Relaxed structures: Sc2VS4Cl2

In Sc2VS4Cl2, every V atom was replaced by Ti or Mn. Each began in the structure of Sc2VS4Cl2, and the atoms and the lattice relaxed within its symmetry.

Sc2VS4Cl2 (I4/mmm), spin-polarized, unstable to distortion according to a learned potential, relaxed in LDA (CP2K):
{"group": "I4/mmm", "cell": {"a": 6.96, "c": 9.799}, "sites": [["Cl", "4d", 0, 0.5, 0.25], ["S", "8h", 0.2303, 0.2303, 0.5], ["Sc", "4c", 0, 0.5, 0], ["V", "2b", 0, 0, 0.5]]}

Sc2TiS4Cl2 (I4/mmm), unstable to distortion according to a learned potential, relaxed in LDA (CP2K):
{"group": "I4/mmm", "cell": {"a": 6.982, "c": 9.831}, "sites": [["Cl", "4d", 0, 0.5, 0.25], ["S", "8h", 0.2342, 0.2342, 0.5], ["Sc", "4c", 0, 0.5, 0], ["Ti", "2b", 0, 0, 0.5]]}

Sc2MnS4Cl2 (I4/mmm), spin-polarized, relaxed in LDA (CP2K):
{"group": "I4/mmm", "cell": {"a": 6.964, "c": 9.812}, "sites": [["Cl", "4d", 0, 0.5, 0.25], ["Mn", "2b", 0, 0, 0.5], ["S", "8h", 0.2287, 0.2287, 0.5], ["Sc", "4c", 0, 0.5, 0]]}
